Relaxed structures: amorphous SiO2/HfO2 with an oxide layer of 75% Cs and 25% Sm

Each slab has the added oxide between SiO2 below and HfO2 above. Learned potentials melted, quenched and relaxed it. DFT then relaxed only its middle, for up to 12 steps.

A slab (Cs6Hf24O102Si24Sm2), relaxed in r2SCAN:
158
Lattice="10.5 0 0 0 10.5 0 0 0 30" pbc="T T F"
O 0.204 5.249 5.156
O 2.096 7.242 5.289
O 9.776 2.42 5.41
O 10 7.893 5.511
O 7.37 8.236 5.494
O 7.091 1.838 5.556
O 4.869 7.239 5.625
O 8.949 10.359 5.62
Si 0.604 6.722 5.776
Si 8.625 1.405 6.042
Si 10.411 3.842 5.993
Si 3.409 7.758 6.134
Si 8.78 8.806 6.093
O 4.255 3.054 6.161
O 3.461 9.398 6.158
Si 6.324 7.329 6.347
Si 5.748 2.313 6.444
O 7.015 5.874 6.536
O 1.421 3.504 6.576
O 9.135 4.276 6.905
O 5.224 0.851 6.965
Si 2.862 2.906 7.082
Si 3.783 0.12 7.189
O 2.651 1.291 7.152
O 6.499 3.457 7.316
Si 7.624 4.631 7.36
O 0.657 6.54 7.394
O 3.221 7.095 7.612
O 8.755 1.414 7.685
O 8.639 8.682 7.741
O 6.136 8.044 7.81
Si 1.826 6.92 8.435
O 3.176 3.6 8.541
Si 7.291 8.768 8.7
O 3.758 9.966 8.65
O 7.843 4.937 8.923
O 7.026 10.352 8.948
Si 8.202 0.971 9.146
O 1.583 8.384 9.089
O 1.977 5.778 9.542
Si 2.51 9.607 9.61
O 7.674 2.356 9.814
O 1.685 0.493 9.918
Si 2.63 4.341 9.912
O 7.491 8.085 10.12
O 9.212 0.261 10.196
Si 7.892 3.932 10.198
O 1.44 3.562 10.732
O 3.995 4.601 10.751
O 9.321 4.12 10.936
O 6.638 4.254 11.175
O 2.984 9.433 11.168
O 5.681 6.671 11.256
Cs 5.107 1.515 11.442
Si 6.736 7.867 11.536
Si 1.966 0.224 11.559
Si 5.295 5.13 11.601
Si 9.715 0.319 11.747
Si 0.103 3.395 11.676
O 10.047 1.895 11.99
O 0.568 9.993 12.041
O 5.983 9.184 12.094
O 2.465 1.338 12.503
O 7.949 7.558 12.612
O 8.679 10.161 12.807
O 0.247 4.106 13.114
O 5.05 4.966 13.149
Si 8.385 8.766 13.675
Si 5.553 9.439 13.716
O 5.137 0.409 14.094
Cs 7.811 4.644 14.088
O 4.484 8.305 14.094
Sm 3.76 6.246 14.53
O 7.022 9.084 14.498
Si 0.772 4.267 14.669
O 2.332 4.503 14.713
O 9.586 8.357 14.662
Cs 2.04 10.376 14.873
O 10.416 5.526 15.343
O 0.215 3.113 15.701
O 2.114 7.318 16.09
Hf 0.173 7.441 16.223
O 4.926 5.742 16.26
Cs 8.636 0.557 16.46
Cs 4.079 2.55 16.461
Cs 5.017 9.298 16.928
O 8.135 4.309 17.264
Hf 10.231 4.315 17.335
Hf 6.371 5.339 17.636
O 10.46 8.928 17.575
O 10.367 6.305 17.854
O 6.806 7.136 17.964
O 1.69 4.251 18.125
Sm 2.982 6.192 18.068
O 6.796 1.997 18.239
O 4.647 4.601 18.553
O 9.893 2.991 18.83
O 7.184 9.603 18.783
O 4.394 7.689 19.168
O 4.595 0.622 19.268
Hf 7.889 3.137 19.3
Hf 10.409 8.151 19.422
O 1.748 1.434 19.617
O 6.93 4.857 19.573
O 1.684 7.376 19.774
Hf 6.808 7.868 19.843
Hf 6.508 0.561 19.862
Hf 1.956 3.624 20.013
O 8.69 7.49 20.097
O 8.423 1.33 20.222
Hf 10.335 1.157 20.505
Hf 5.074 4.439 20.54
O 3.043 5.393 20.45
Hf 3.363 0.802 20.716
O 3.601 2.883 20.744
O 0.171 9.732 20.683
O 6.258 2.714 20.922
Hf 3.502 7.578 20.871
O 5.606 6.394 21.094
O 2.969 9.462 21.128
O 6.099 9.499 21.096
O 0.546 2.908 21.206
O 4.606 0.932 22.717
O 9.857 0.933 22.716
O 4.606 4.432 22.719
O 9.857 4.431 22.714
O 4.607 7.931 22.715
O 9.856 7.938 22.715
O 1.885 0.936 22.91
O 7.135 0.93 22.916
O 1.885 4.435 22.912
O 7.133 4.429 22.912
O 1.884 7.937 22.908
O 7.134 7.933 22.914
Hf 0.771 2.685 23.199
Hf 6.019 2.679 23.202
Hf 0.77 6.187 23.196
Hf 6.02 6.181 23.201
Hf 0.768 9.687 23.197
Hf 6.02 9.682 23.202
Hf 3.354 0.933 24.302
Hf 8.608 0.931 24.304
Hf 3.356 4.434 24.304
Hf 8.607 4.43 24.299
Hf 3.354 7.935 24.299
Hf 8.607 7.934 24.302
O 2.209 2.686 24.728
O 4.651 2.682 24.676
O 7.46 2.682 24.729
O 9.902 2.685 24.672
O 2.21 6.187 24.723
O 4.653 6.186 24.675
O 7.462 6.181 24.724
O 9.903 6.186 24.669
O 2.204 9.686 24.727
O 4.645 9.682 24.669
O 7.455 9.682 24.735
O 9.898 9.687 24.671

A slab (Cs6Hf24O102Si24Sm2), relaxed in r2SCAN:
158
Lattice="10.5 0 0 0 10.5 0 0 0 30" pbc="T T F"
O 7.592 0.254 5.248
O 5.003 0.852 5.239
O 8.409 8.034 5.253
O 2.281 0.068 5.525
O 10.147 10.115 5.474
O 7.334 5.437 5.625
O 4.732 4.597 5.688
O 6.743 2.852 5.794
Si 8.635 9.6 5.776
Si 6.46 1.243 5.908
Si 3.574 0.929 6.037
O 3.147 2.494 5.992
O 2.041 4.934 5.962
O 9.927 5.965 6.058
Si 8.407 6.592 6.084
Si 6.264 4.363 6.243
Si 3.355 4.049 6.377
Si 0.918 10.482 6.423
Si 0.693 5.272 6.829
O 0.814 1.424 7.145
O 8.428 9.501 7.385
O 3.861 0.274 7.512
O 6.341 0.931 7.501
O 0.218 3.897 7.494
O 7.872 6.981 7.576
O 0.94 9.397 7.627
O 5.873 8.886 7.692
O 6.105 4.55 7.875
O 3.555 4.084 8.002
O 1.153 6.205 8.057
Si 7.405 8.448 8.08
Si 0.314 2.493 8.235
Si 5.293 10.36 8.153
O 9.287 2.164 8.628
Cs 3.74 7.273 8.656
Si 4.897 4.13 8.916
Si 0.621 9.537 9.214
O 5.281 2.596 9.319
O 1.252 2.59 9.542
O 9.652 9.97 9.5
O 9.54 6.029 9.635
Si 0.596 6.497 9.575
O 1.007 8.052 9.72
O 7.427 8.385 9.75
O 5.265 0.068 9.75
O 1.515 0.07 10.167
Si 8.716 2.206 10.152
O 4.536 4.886 10.246
Si 5.745 1.505 10.429
O 7.396 1.335 10.49
O 8.35 3.742 10.47
Si 1.056 1.528 10.784
Si 8.655 5.292 10.817
O 1.288 5.808 10.888
O 7.291 6.1 11.036
O 5.087 7.685 10.994
O 9.914 1.591 11.14
Si 6.625 7.611 11.064
Sm 9.118 9.478 11.595
O 5.064 1.876 11.812
Sm 3.534 3.547 11.805
O 1.917 1.991 12.008
O 10.408 7.763 12.088
O 9.563 5.252 12.157
Si 0.368 6.256 12.269
O 7.263 8.386 12.415
Cs 3.465 9.437 12.593
O 1.181 5.798 13.535
O 8.891 9.885 13.736
O 3.31 4.315 13.79
Si 7.815 8.736 14.089
Cs 9.92 2.942 14.547
Cs 5.926 5.613 14.529
O 8.449 7.302 14.518
Si 2.363 5.37 14.592
O 3.258 6.701 14.865
O 6.674 9.208 15.077
O 2.693 9.257 15.278
Cs 3.818 1.683 15.65
O 1.652 4.749 15.879
O 8.439 4.978 15.906
Si 8.698 6.601 16.03
Si 3.208 7.947 15.968
O 10.228 6.918 16.419
O 4.669 8.034 16.731
Cs 0.272 9.949 16.855
O 7.507 7.15 16.975
O 5.75 4.131 17.075
Hf 6.53 9.089 17.191
O 5.568 0.349 17.313
O 2.367 7.326 17.261
Hf 0.968 5.766 17.593
Hf 7.69 4.318 17.8
O 8.345 2.597 18.288
O 8.149 9.556 18.264
O 9.576 5.199 18.431
O 2.3 4.436 18.624
O 3.733 2.271 18.729
Hf 4.713 4.079 18.781
Hf 3.944 7.94 18.765
O 2.97 9.736 18.754
Hf 4.754 0.521 19.149
O 4.256 6.009 19.11
O 5.587 8.941 19.103
O 6.58 4.144 19.525
O 1.006 6.622 19.461
O 0.151 9.228 19.689
O 1.067 1.166 19.972
O 6.149 1.392 20.112
Hf 8.785 9.355 20.094
Hf 7.801 2.407 20.287
Hf 2.189 2.688 20.297
Hf 2.569 5.744 20.408
Hf 9.892 5.676 20.376
Hf 1.859 9.883 20.426
O 3.159 7.786 20.692
O 8.818 0.723 20.827
O 3.752 4.075 20.838
O 1.017 4.361 20.812
O 8.96 7.457 20.821
O 3.462 0.727 20.871
O 8.851 4.084 20.896
O 2.304 2.428 22.491
O 7.553 2.431 22.503
O 2.302 5.932 22.496
O 7.549 5.934 22.508
O 2.3 9.423 22.491
O 7.547 9.427 22.504
O 4.833 2.427 22.693
O 10.08 2.429 22.697
O 4.832 5.927 22.689
O 10.078 5.929 22.696
O 4.829 9.425 22.698
O 10.076 9.424 22.701
Hf 3.72 0.675 22.975
Hf 8.968 0.676 22.986
Hf 3.718 4.176 22.974
Hf 8.966 4.177 22.989
Hf 3.715 7.675 22.977
Hf 8.962 7.677 22.991
Hf 1.058 2.425 24.08
Hf 6.303 2.425 24.086
Hf 1.053 5.925 24.082
Hf 6.297 5.926 24.09
Hf 1.056 9.423 24.081
Hf 6.301 9.425 24.09
O 2.351 0.673 24.445
O 2.351 4.172 24.449
O 5.156 0.677 24.509
O 7.598 0.678 24.457
O 10.411 0.677 24.509
O 5.154 4.179 24.506
O 7.597 4.173 24.464
O 10.41 4.179 24.511
O 2.351 7.678 24.456
O 5.154 7.673 24.509
O 7.598 7.681 24.469
O 10.409 7.673 24.513

A slab (Cs6Hf24O102Si24Sm2), relaxed in r2SCAN:
158
Lattice="10.5 0 0 0 10.5 0 0 0 30" pbc="T T F"
O 1.678 7.81 5.073
O 2.26 10.498 5.305
O 1.025 2.388 5.515
O 9.948 6.637 5.538
O 1.518 5.007 5.57
O 4.038 8.484 5.724
O 7.526 5.428 5.843
Si 2.509 8.99 5.83
Si 1.042 6.544 5.854
Si 2.102 1.363 6.18
O 3.497 2.172 6.17
O 5.747 3.474 6.245
O 5.216 6.1 6.205
O 5.687 0.768 6.33
Si 0.705 3.779 6.29
O 9.637 4.157 6.263
Si 9.001 5.64 6.392
Si 6.244 4.941 6.691
Si 4.938 7.596 6.733
Si 4.978 2.168 6.785
O 6.199 8.6 7.005
O 2.074 9.091 7.383
O 1.365 6.654 7.453
Si 6.011 10.142 7.472
O 1.629 1.094 7.729
O 0.963 3.523 7.892
O 8.922 6.267 7.884
O 7.383 0.137 8.139
O 4.189 7.248 8.101
O 9.574 1.588 8.189
O 6.573 4.87 8.298
O 4.911 2.234 8.428
Si 1.471 7.997 8.378
Si 0.591 2.062 8.532
O 4.709 10.22 8.497
O 10.448 8.305 8.805
Si 8.236 1.189 9.007
Si 9.275 7.242 9.138
O 7.18 2.227 9.662
Si 3.928 7.446 9.683
O 2.292 7.479 9.697
O 8.072 8.169 9.663
Si 5.557 2.328 9.874
Si 6.05 5.119 9.871
O 0.959 2.008 10.107
Si 4.984 10.125 10.136
O 8.809 0.241 10.227
O 4.948 6.294 10.244
O 9.52 3.727 10.361
O 9.757 6.33 10.389
O 5.3 3.799 10.467
O 4.143 8.811 10.554
O 6.444 9.788 10.641
O 4.787 1.15 10.707
Si 7.998 9.414 10.739
O 7.375 5.326 10.762
Si 0.288 3.028 11.142
Si 8.948 5.102 11.069
O 1.192 4.225 11.843
O 8.453 9.039 12.214
O 10.26 2.511 12.605
O 9.321 4.987 12.645
Cs 0.7 7.89 13.114
Si 0.126 4.091 13.17
O 7.555 7.02 13.722
Si 7.83 8.565 13.739
O 6.358 9.405 13.782
Cs 5.1 5.973 13.855
O 0.557 4.288 14.632
O 3.77 10.148 14.703
O 8.945 9.123 14.779
Cs 2.99 2.443 14.978
Si 5.295 9.791 14.96
Cs 9.026 1.463 15.107
O 5.871 2.998 15.402
Cs 8.098 4.927 15.829
O 6.167 0.36 15.912
O 1.036 8.085 15.947
O 5.222 8.539 16.049
Si 5.982 1.957 16.595
Sm 2.773 9.129 16.802
O 8.092 7.695 16.915
Hf 9.896 8.841 16.857
O 0.841 10.455 17.218
Cs 1.288 5.496 17.271
Hf 6.763 9.125 17.307
O 4.579 1.713 17.409
O 8.43 10.259 17.394
O 7.231 2.156 17.604
O 3.292 7.72 18.543
O 10.13 7.876 18.597
O 9.551 4.838 18.71
O 6.2 7.895 18.813
O 3.379 4.938 18.88
O 6.273 5.198 18.938
O 2.93 10.214 18.874
O 6.229 10.458 18.912
Sm 8.2 6.537 18.973
Hf 1.037 0.768 19.098
Hf 8.222 1.051 19.162
O 10.141 2.218 19.169
Hf 4.377 1.125 19.324
Hf 4.65 6.437 19.329
O 2.513 2.166 19.544
O 9.81 10.284 19.469
O 7.913 2.705 20.3
Hf 9.746 3.875 20.342
O 4.89 2.706 20.384
Hf 2.995 3.899 20.473
Hf 2.914 8.828 20.511
Hf 6.439 4.007 20.557
Hf 10.135 8.684 20.581
Hf 6.395 9.099 20.587
O 8.191 8.013 20.656
O 1.337 7.689 20.76
O 1.123 4.559 20.853
O 4.657 7.807 20.855
O 1.291 10.3 20.934
O 7.785 0.097 20.967
O 8.161 5.165 21.015
O 4.605 10.381 20.972
O 4.647 5.191 21.054
O 2.891 9.216 22.645
O 6.388 9.219 22.646
O 9.891 9.221 22.644
O 2.889 3.966 22.657
O 6.391 3.966 22.658
O 9.891 3.968 22.66
O 2.89 1.242 22.84
O 6.39 1.243 22.844
O 9.89 1.247 22.842
O 6.391 6.491 22.85
O 9.891 6.493 22.84
O 2.891 6.49 22.851
Hf 1.139 0.128 23.128
Hf 4.639 0.126 23.126
Hf 8.14 0.129 23.127
Hf 1.139 5.376 23.14
Hf 4.64 5.376 23.142
Hf 8.141 5.375 23.142
Hf 2.89 2.708 24.236
Hf 6.39 2.708 24.238
Hf 9.891 2.709 24.24
Hf 2.891 7.964 24.233
Hf 6.391 7.965 24.232
Hf 9.891 7.963 24.227
O 1.141 4.002 24.613
O 4.639 4.002 24.611
O 8.139 4.001 24.614
O 1.139 9.254 24.598
O 4.638 9.255 24.599
O 8.137 9.254 24.596
O 1.14 1.559 24.658
O 4.638 1.56 24.656
O 8.14 1.559 24.66
O 1.136 6.814 24.662
O 4.641 6.815 24.665
O 8.144 6.815 24.662

A slab (Cs6Hf24O102Si24Sm2), relaxed in r2SCAN:
158
Lattice="10.5 0 0 0 10.5 0 0 0 30" pbc="T T F"
O 0.426 2.668 5.095
O 3.056 2.138 5.218
O 5.72 2.302 5.16
O 8.345 2.953 5.248
O 6.562 4.777 5.726
Si 6.883 3.196 5.856
Si 4.426 1.811 6.008
Si 9.728 3.36 5.956
Si 1.737 2.535 6.051
O 10.031 4.957 6.081
O 4.343 6.039 6.05
O 3.531 8.483 6.129
O 1.696 6.511 6.229
O 4.562 0.267 6.385
Si 3.181 6.99 6.63
O 1.871 3.975 6.82
Si 5.746 5.693 6.775
Si 0.891 5.282 6.921
O 1.403 1.349 7.127
O 6.633 6.939 7.263
Si 4.098 9.515 7.252
O 4.299 2.592 7.432
O 6.863 2.815 7.45
O 9.836 2.84 7.51
O 9.449 0.381 7.985
Si 0.095 1.511 8.083
O 5.412 4.876 8.136
O 5.341 8.984 8.141
Si 5.512 3.273 8.251
O 3.284 7.019 8.265
O 7.892 8.933 8.312
O 2.936 9.624 8.403
O 0.522 5.616 8.46
Si 6.588 8.017 8.467
O 10.168 8.093 8.662
Si 9.275 9.459 8.823
Si 3.065 8.285 9.317
Si 0.481 6.929 9.466
O 0.584 1.502 9.612
O 5.428 2.953 9.818
O 6.421 7.361 9.934
O 1.713 7.822 9.99
O 9.223 9.791 10.377
O 4.048 8.731 10.503
O 0.15 6.244 10.903
Si 1.196 1.226 11.105
Cs 9.015 3.7 11.073
O 2.408 0.161 11.174
O 6.244 5.061 11.155
Si 5.329 3.719 11.275
Si 6.337 6.669 11.424
O 1.702 2.666 11.513
O 5.093 0.423 11.607
Si 3.819 9.938 11.582
O 3.833 4.098 11.739
Si 9.087 10.357 11.874
O 7.749 0.752 12.037
O 10.421 0.804 12.054
O 7.771 6.983 12.111
O 6.121 2.738 12.28
O 5.057 7.045 12.337
Si 0.933 6.269 12.387
Si 6.209 1.119 12.62
Si 2.517 3.563 12.614
O 2.312 7.095 12.558
O 1.358 4.76 12.766
O 9.144 9.136 12.901
O 3.684 9.191 13.007
Si 3.76 7.553 13.225
O 10.2 6.775 13.309
Si 8.742 7.585 13.314
O 2.856 2.857 13.957
O 6.048 0.831 14.14
O 8.079 7.527 14.711
O 3.874 7.215 14.763
Cs 8.545 1.101 15.473
Cs 3.706 10.47 15.636
Cs 0.774 3.923 15.86
Cs 4.942 3.291 16.024
Cs 0.84 7.734 16.214
Hf 4.476 6.903 16.817
O 5.625 8.546 16.915
O 2.793 5.67 17.033
O 5.961 5.721 16.953
Sm 7.765 7.554 16.958
O 9.276 9.547 17.032
O 9.318 5.739 17.092
O 3.822 1.211 18.681
O 0.772 3.904 18.799
O 4.322 6.547 18.848
O 7.572 3.861 18.869
O 4.237 3.967 18.903
O 0.72 6.405 18.873
O 7.71 8.9 18.931
O 0.85 9.074 18.914
Hf 9.467 10.097 18.911
Hf 9.462 5.231 18.952
Hf 2.46 5.282 19.031
O 7.634 6.364 18.967
O 3.85 9.117 18.965
Sm 5.855 10.271 18.956
O 0.483 1.086 19.214
O 8.126 1.095 19.161
Hf 5.952 5.193 19.245
Hf 2.337 10.465 19.469
O 5.844 1.449 20.449
Hf 4.149 2.532 20.357
Hf 7.559 2.585 20.398
Hf 0.805 2.688 20.427
Hf 0.699 7.708 20.453
Hf 7.68 7.69 20.534
Hf 4.183 7.808 20.498
O 2.491 6.629 20.613
O 9.454 6.554 20.63
O 9.445 3.556 20.813
O 2.429 3.939 20.831
O 5.906 6.581 20.759
O 2.455 1.412 20.852
O 5.928 3.914 20.91
O 5.895 9.111 20.894
O 9.464 9.149 20.853
O 2.392 9.149 21.013
O 0.676 2.725 22.592
O 4.179 2.725 22.588
O 7.686 2.723 22.592
O 0.676 7.976 22.581
O 4.178 7.977 22.582
O 7.682 7.972 22.584
O 0.676 0.003 22.775
O 4.18 0.003 22.777
O 7.679 0 22.773
O 4.176 5.249 22.785
O 7.679 5.249 22.784
O 0.674 5.25 22.783
Hf 2.424 4.136 23.074
Hf 5.927 4.137 23.075
Hf 9.427 4.132 23.078
Hf 2.426 9.389 23.062
Hf 5.928 9.386 23.065
Hf 9.428 9.383 23.061
Hf 0.676 1.468 24.171
Hf 4.179 1.472 24.17
Hf 7.68 1.465 24.171
Hf 0.675 6.724 24.167
Hf 4.175 6.725 24.168
Hf 7.678 6.722 24.17
O 2.429 2.763 24.545
O 5.926 2.763 24.545
O 2.424 8.016 24.534
O 5.923 8.017 24.54
O 9.427 8.015 24.539
O 2.427 0.321 24.59
O 5.932 0.321 24.593
O 9.426 0.316 24.591
O 9.428 2.76 24.553
O 2.424 5.575 24.598
O 5.927 5.577 24.597
O 9.425 5.573 24.601

A slab (Cs6Hf24O102Si24Sm2), relaxed in r2SCAN:
158
Lattice="10.5 0 0 0 10.5 0 0 0 30" pbc="T T F"
O 8.34 2.939 5.056
O 9.342 5.638 5.295
O 2.795 9.296 5.486
O 4.373 0.968 5.644
O 0.24 7.899 5.619
O 0.444 3.66 5.654
Si 9.357 4.074 5.742
O 2.63 5.498 5.76
O 7.881 7.636 6.016
O 5.598 9.187 6.066
O 5.832 3.13 6.184
Si 9.432 7.019 6.163
Si 4.148 9.952 6.191
O 2.979 3.093 6.261
Si 1.805 4.212 6.386
O 5.072 6.774 6.354
Si 1.552 8.604 6.359
Si 4.413 2.364 6.492
Si 7.42 2.819 6.464
Si 6.339 7.835 6.63
Si 3.541 6.37 6.809
O 8.438 3.956 7.14
O 2.469 7.542 7.223
O 0.802 9.751 7.222
O 7.462 1.465 7.397
O 9.897 6.681 7.703
O 1.189 4.68 7.843
O 3.784 10.035 7.784
O 4.423 2.023 8.081
O 3.766 5.393 8.083
O 6.7 7.83 8.208
O 9.77 1.144 8.448
Si 0.62 0.262 8.462
O 1.883 1.278 8.462
Si 3.447 0.871 8.645
Si 0.252 5.694 8.704
Si 8.202 1.289 8.852
O 7.819 2.793 9.527
O 6.575 5.421 9.498
Si 3.001 5.495 9.557
O 1.527 6.237 9.587
Si 6.814 7.064 9.647
O 9.737 5.034 9.731
O 0.675 9.866 9.804
O 7.791 0.199 9.98
O 3.784 0.567 10.148
O 3.093 4.018 10.301
Si 7.023 3.989 10.291
O 8.265 7.101 10.444
O 5.818 8.049 10.48
O 3.832 6.459 10.563
O 5.636 3.357 10.825
Si 9.044 5.771 11.01
Si 0.572 9.839 11.418
Si 4.176 3.553 11.462
O 7.969 4.637 11.493
Si 7.972 0.194 11.685
Si 3.414 0.598 11.696
O 0.849 8.372 11.94
Si 5.561 8.75 11.918
O 9.604 10.321 11.877
O 1.831 0.288 11.982
O 10.171 6.049 12.117
O 3.699 2.148 12.178
Si 3.821 6.347 12.178
O 4.41 9.915 12.237
O 7.001 9.422 12.268
O 7.677 1.526 12.425
O 4.274 4.798 12.538
O 2.329 6.473 12.765
O 4.903 7.454 12.763
Si 0.78 7.045 12.859
Cs 10.17 2.823 13.163
O 0.361 7.239 14.342
Cs 5.122 10.379 15.446
O 1.364 4.291 15.652
Cs 3.863 5.483 15.676
Cs 7.16 3.074 15.995
Cs 1.258 9.638 16.011
Cs 7.13 7.223 16.227
Sm 0.138 6.067 16.347
O 4.263 8.089 16.687
O 9.709 1.404 16.768
O 9.1 4.69 16.948
O 3.16 1.391 16.956
Sm 1.221 2.613 16.968
O 9.728 8.097 17.134
O 0.366 5.908 18.543
O 5.484 6.151 18.512
O 5.209 10.16 18.488
Hf 9.059 1.2 18.612
O 5.114 2.967 18.638
Hf 4.105 8.176 18.595
O 7.881 9.952 18.584
O 7.873 2.925 18.687
O 2.553 3.373 18.684
O 2.929 6.418 18.726
O 2.696 9.73 18.677
Hf 3.906 1.16 18.801
O 8.229 6.525 18.91
O 10.465 2.706 19.042
Hf 9.265 4.663 19.033
Hf 9.25 8.406 18.991
Hf 4.161 4.729 19.176
O 10.405 10.331 19.268
O 5.527 8.186 20.128
Hf 1.467 6.391 20.205
Hf 6.692 6.46 20.226
O 0.29 8.046 20.241
Hf 6.548 10.002 20.188
Hf 6.568 2.879 20.261
Hf 1.433 3.154 20.339
Hf 1.534 9.732 20.285
O 2.458 1.213 20.499
O 5.373 1.202 20.48
O 0.209 4.723 20.643
O 5.486 4.685 20.633
O 7.981 1.187 20.652
O 7.978 4.644 20.679
O 2.766 8.125 20.744
O 7.958 8.295 20.727
O 2.8 4.723 20.771
O 1.581 2.942 22.382
O 6.833 2.942 22.372
O 1.583 6.441 22.384
O 6.834 6.442 22.372
O 1.581 9.944 22.383
O 6.832 9.943 22.373
O 4.107 2.938 22.578
O 9.36 2.939 22.573
O 4.108 6.437 22.576
O 9.361 6.439 22.571
O 4.107 9.938 22.578
O 9.359 9.938 22.574
Hf 2.994 1.188 22.87
Hf 8.246 1.188 22.858
Hf 2.994 4.687 22.869
Hf 8.246 4.689 22.857
Hf 2.996 8.188 22.868
Hf 8.247 8.188 22.857
Hf 0.329 2.937 23.965
Hf 5.583 2.937 23.959
Hf 0.329 6.437 23.965
Hf 5.583 6.437 23.959
Hf 0.329 9.937 23.966
Hf 5.583 9.937 23.96
O 1.624 1.191 24.342
O 6.877 1.19 24.33
O 1.624 4.688 24.341
O 6.876 4.69 24.328
O 1.624 8.19 24.339
O 6.875 8.189 24.327
O 4.437 1.187 24.391
O 9.683 1.188 24.386
O 4.436 4.688 24.39
O 9.682 4.689 24.387
O 4.436 8.187 24.39
O 9.682 8.187 24.387

A slab (Cs6Hf24O102Si24Sm2), relaxed in r2SCAN:
158
Lattice="10.5 0 0 0 10.5 0 0 0 30" pbc="T T F"
O 6.88 1.986 5.239
O 9.453 3.037 5.228
O 0.9 5.006 5.332
O 8.8 5.603 5.453
O 7.811 8.13 5.474
O 8.746 0.333 5.612
O 3.539 5.602 5.63
O 6.226 5.941 5.732
Si 8.409 1.913 5.814
Si 9.922 4.499 5.848
O 1.839 7.519 5.843
O 4.389 0.881 5.891
O 4.967 3.49 5.937
Si 2.026 5.938 6.096
Si 7.684 6.596 6.075
O 2.057 10.131 6.143
Si 5.539 1.998 6.161
Si 4.941 5.082 6.248
O 10.185 8.838 6.161
Si 8.664 9.329 6.222
Si 1.22 8.806 6.585
Si 3.386 0.126 6.932
O 8.416 2.32 7.386
O 10.035 4.465 7.477
O 3.985 9.291 7.618
O 5.978 1.661 7.707
O 1.813 5.718 7.697
O 7.998 6.759 7.689
O 8.048 9.364 7.742
O 4.933 5.23 7.852
O 3.024 1.074 8.176
O 1.264 8.725 8.207
O 1.68 3.224 8.274
Si 0.859 4.606 8.391
O 5.887 7.891 8.401
Si 7.259 2.281 8.501
Si 7.469 8.053 8.541
Si 4.512 8.521 8.919
O 6.641 3.685 9.129
Si 5.118 4.351 9.169
Si 2.652 2.227 9.283
O 3.879 3.402 9.328
O 3.334 7.503 9.56
Si 1.834 8.496 9.715
O 7.741 1.438 9.756
O 0.393 4.977 9.914
O 4.939 9.63 10.002
O 7.949 7.931 10.061
O 1.247 1.841 10.178
O 5.149 5.478 10.372
O 3.623 1.501 10.596
O 2.461 9.705 10.554
O 0.78 7.808 10.695
Si 3.876 10.479 10.908
Si 3.946 6.383 11.017
O 2.679 5.393 11.098
O 8.964 10.12 11.143
Si 8.309 1.098 11.216
Si 1.152 4.969 11.358
Si 8.22 8.724 11.443
Si 0.652 2.042 11.65
O 9.472 2.14 11.613
Cs 7.934 5.03 11.607
O 1.092 3.56 12.108
O 4.285 7.293 12.195
O 6.851 8.964 12.243
O 7.054 1.072 12.261
Si 0.325 7.586 12.286
O 9.191 7.793 12.321
O 0.418 5.96 12.395
O 4.589 10.436 12.371
O 1.116 1.067 12.797
Si 6.135 10.3 12.876
Cs 3.842 2.861 13.501
O 1.017 8.359 13.455
O 6.244 10.28 14.448
Sm 1.504 10.323 14.542
O 3.512 0.368 15.05
Cs 4.166 6.311 15.239
Cs 8.257 7.998 15.433
Cs 8.458 2.873 15.481
O 0.209 0.662 16.093
O 6.957 5.486 16.145
Hf 5.077 10.363 16.142
O 3.219 3.738 16.188
O 4.775 8.534 16.78
O 5.675 1.718 16.861
O 7.01 9.841 17.097
Hf 3.972 2.731 17.54
O 2.664 1.122 17.81
Hf 0.636 1.186 17.931
Hf 6.943 5.315 18.03
O 8.577 4.079 18.112
Hf 7.033 0.891 18.408
O 5.534 3.819 18.426
O 9.06 1.19 18.467
O 5.126 6.518 18.509
Cs 0.518 7.173 18.515
Hf 5.898 8.526 18.491
O 7.647 7.274 18.618
O 5.088 10.451 18.641
O 0.633 3.007 18.976
O 0.676 10.204 19.242
O 3.375 2.947 19.582
O 3.306 8.425 19.697
O 7.489 9.895 19.672
Sm 3.248 0.091 19.931
Hf 9.023 3.379 19.923
O 2.349 5.519 19.874
O 7.212 2.349 19.959
Hf 3.992 6.659 20.129
O 7.637 5.165 20.305
Hf 9.343 10.297 20.262
Hf 5.418 3.204 20.363
Hf 1.72 3.805 20.453
O 5.812 7.946 20.618
Hf 7.705 7.089 20.683
O 10.364 4.685 20.844
O 9.514 8.333 20.795
O 9.974 1.604 20.921
O 4.858 1.404 20.955
O 4.941 5.027 20.971
O 3.53 3.214 22.497
O 8.779 3.209 22.489
O 3.53 6.714 22.496
O 8.778 6.712 22.489
O 3.531 10.216 22.497
O 8.78 10.214 22.493
O 0.81 3.215 22.684
O 6.059 3.216 22.691
O 0.809 6.713 22.689
O 6.059 6.717 22.696
O 0.811 10.213 22.688
O 6.06 10.218 22.691
Hf 4.944 1.467 22.98
Hf 10.195 1.463 22.97
Hf 4.947 4.966 22.981
Hf 10.197 4.962 22.971
Hf 4.948 8.467 22.979
Hf 10.197 8.463 22.973
Hf 2.281 3.213 24.08
Hf 7.535 3.213 24.078
Hf 2.283 6.712 24.081
Hf 7.537 6.714 24.081
Hf 2.283 10.213 24.08
Hf 7.534 10.216 24.08
O 8.832 1.464 24.449
O 8.833 4.962 24.446
O 8.833 8.459 24.448
O 1.138 1.466 24.496
O 3.58 1.464 24.457
O 6.389 1.467 24.505
O 1.138 4.963 24.501
O 3.581 4.965 24.455
O 6.391 4.965 24.507
O 1.139 8.464 24.502
O 3.581 8.463 24.452
O 6.391 8.47 24.506
